Relaxed structures from a DFT study of Hf on Au's site in Au (Fm-3m)

They can include metastable forms and reference structures, such as a clean host or a free molecule. Learned potentials proposed many of the starting structures, and made any amorphous part.

A periodic cell (Au215Hf), relaxed in r2SCAN:
216
Lattice="0 12.3734 12.3734 12.3734 0 12.3734 12.3734 12.3734 0" pbc="T T T"
Hf 0 0 0
Au 2.047 2.047 0
Au 4.128 4.128 0
Au 6.187 6.187 0
Au 8.246 8.246 0
Au 10.326 10.326 0
Au 2.047 0 2.047
Au 0 2.047 2.047
Au 12.373 10.326 2.047
Au 10.326 12.373 2.047
Au 4.127 2.066 2.066
Au 2.066 4.127 2.066
Au 6.189 4.126 2.063
Au 4.126 6.189 2.063
Au 8.247 6.185 2.063
Au 6.185 8.247 2.063
Au 10.307 8.246 2.066
Au 8.246 10.307 2.066
Au 4.128 0 4.128
Au 2.066 2.066 4.127
Au 6.189 2.063 4.126
Au 0 4.128 4.128
Au 4.127 4.127 4.127
Au 8.25 4.124 4.124
Au 2.063 6.189 4.126
Au 6.187 6.187 4.125
Au 10.31 6.185 4.126
Au 4.124 8.25 4.124
Au 8.246 8.246 4.127
Au 12.373 8.246 4.128
Au 6.185 10.31 4.126
Au 10.307 10.307 4.127
Au 8.246 12.373 4.128
Au 12.373 12.373 4.151
Au 6.187 0 6.187
Au 4.126 2.063 6.189
Au 8.247 2.063 6.185
Au 2.063 4.126 6.189
Au 6.187 4.125 6.187
Au 10.31 4.126 6.185
Au 0 6.187 6.187
Au 4.125 6.187 6.187
Au 8.248 6.187 6.187
Au 12.373 6.187 6.187
Au 2.063 8.247 6.185
Au 6.187 8.248 6.187
Au 10.31 8.247 6.189
Au 14.437 8.247 6.189
Au 4.126 10.31 6.185
Au 8.247 10.31 6.189
Au 12.373 10.307 6.189
Au 16.5 10.31 6.189
Au 6.187 12.373 6.187
Au 10.307 12.373 6.189
Au 14.44 12.373 6.189
Au 8.247 14.437 6.189
Au 12.373 14.44 6.189
Au 10.31 16.5 6.189
Au 8.246 0 8.246
Au 6.185 2.063 8.247
Au 10.307 2.066 8.246
Au 4.124 4.124 8.25
Au 8.246 4.127 8.246
Au 12.373 4.128 8.246
Au 2.063 6.185 8.247
Au 6.187 6.187 8.248
Au 10.31 6.189 8.247
Au 14.437 6.189 8.247
Au 0 8.246 8.246
Au 4.127 8.246 8.246
Au 8.25 8.25 8.25
Au 12.373 8.25 8.25
Au 16.497 8.25 8.25
Au 2.066 10.307 8.246
Au 6.189 10.31 8.247
Au 18.558 10.31 8.247
Au 4.128 12.373 8.246
Au 8.25 12.373 8.25
Au 12.373 12.373 8.247
Au 16.497 12.373 8.25
Au 6.189 14.437 8.247
Au 8.25 16.497 8.25
Au 12.373 16.497 8.25
Au 10.31 18.558 8.247
Au 10.312 10.312 8.251
Au 14.435 10.312 8.251
Au 10.312 14.435 8.251
Au 14.435 14.435 8.251
Au 10.326 0 10.326
Au 12.373 2.047 10.326
Au 8.246 2.066 10.307
Au 6.185 4.126 10.31
Au 10.307 4.127 10.307
Au 4.126 6.185 10.31
Au 8.247 6.189 10.31
Au 12.373 6.189 10.307
Au 16.5 6.189 10.31
Au 2.066 8.246 10.307
Au 6.189 8.247 10.31
Au 18.558 8.247 10.31
Au 10.312 8.251 10.312
Au 14.435 8.251 10.312
Au 0 10.326 10.326
Au 4.127 10.307 10.307
Au 8.251 10.312 10.312
Au 12.373 10.312 10.312
Au 16.496 10.312 10.312
Au 2.047 12.373 10.326
Au 6.189 12.373 10.307
Au 10.312 12.373 10.312
Au 14.435 12.373 10.312
Au 18.558 12.373 10.307
Au 8.251 14.435 10.312
Au 12.373 14.435 10.312
Au 16.496 14.435 10.312
Au 6.189 16.5 10.31
Au 10.312 16.496 10.312
Au 14.435 16.496 10.312
Au 8.247 18.558 10.31
Au 12.373 18.558 10.307
Au 10.326 2.047 12.373
Au 8.246 4.128 12.373
Au 12.373 4.151 12.373
Au 6.187 6.187 12.373
Au 10.307 6.189 12.373
Au 14.44 6.189 12.373
Au 4.128 8.246 12.373
Au 8.25 8.25 12.373
Au 12.373 8.247 12.373
Au 16.497 8.25 12.373
Au 2.047 10.326 12.373
Au 6.189 10.307 12.373
Au 10.312 10.312 12.373
Au 14.435 10.312 12.373
Au 18.558 10.307 12.373
Au 4.151 12.373 12.373
Au 8.247 12.373 12.373
Au 12.373 12.373 12.373
Au 16.5 12.373 12.373
Au 20.595 12.373 12.373
Au 6.189 14.44 12.373
Au 10.312 14.435 12.373
Au 14.435 14.435 12.373
Au 18.558 14.44 12.373
Au 8.25 16.497 12.373
Au 12.373 16.5 12.373
Au 16.497 16.497 12.373
Au 10.307 18.558 12.373
Au 14.44 18.558 12.373
Au 12.373 20.595 12.373
Au 8.247 6.189 14.437
Au 12.373 6.189 14.44
Au 6.189 8.247 14.437
Au 10.312 8.251 14.435
Au 14.435 8.251 14.435
Au 8.251 10.312 14.435
Au 12.373 10.312 14.435
Au 16.496 10.312 14.435
Au 6.189 12.373 14.44
Au 10.312 12.373 14.435
Au 14.435 12.373 14.435
Au 18.558 12.373 14.44
Au 8.251 14.435 14.435
Au 12.373 14.435 14.435
Au 16.496 14.435 14.435
Au 20.62 14.439 14.439
Au 10.312 16.496 14.435
Au 14.435 16.496 14.435
Au 18.558 16.5 14.437
Au 22.681 16.501 14.439
Au 12.373 18.558 14.44
Au 16.5 18.558 14.437
Au 14.439 20.62 14.439
Au 16.501 22.681 14.439
Au 10.31 6.189 16.5
Au 8.25 8.25 16.497
Au 12.373 8.25 16.497
Au 6.189 10.31 16.5
Au 10.312 10.312 16.496
Au 14.435 10.312 16.496
Au 8.25 12.373 16.497
Au 12.373 12.373 16.5
Au 16.497 12.373 16.497
Au 10.312 14.435 16.496
Au 14.435 14.435 16.496
Au 18.558 14.437 16.5
Au 22.681 14.439 16.501
Au 12.373 16.497 16.497
Au 16.497 16.497 16.497
Au 20.619 16.501 16.501
Au 14.437 18.558 16.5
Au 18.56 18.56 16.499
Au 16.501 20.619 16.501
Au 14.439 22.681 16.501
Au 10.31 8.247 18.558
Au 8.247 10.31 18.558
Au 12.373 10.307 18.558
Au 10.307 12.373 18.558
Au 14.44 12.373 18.558
Au 12.373 14.44 18.558
Au 16.5 14.437 18.558
Au 14.437 16.5 18.558
Au 18.56 16.499 18.56
Au 16.499 18.56 18.56
Au 20.622 18.56 18.56
Au 18.56 20.622 18.56
Au 12.373 12.373 20.595
Au 14.439 14.439 20.62
Au 16.501 16.501 20.619
Au 18.56 18.56 20.622
Au 20.619 20.619 20.619
Au 22.681 22.681 20.62
Au 16.501 14.439 22.681
Au 14.439 16.501 22.681
Au 22.681 20.62 22.681
Au 20.62 22.681 22.681
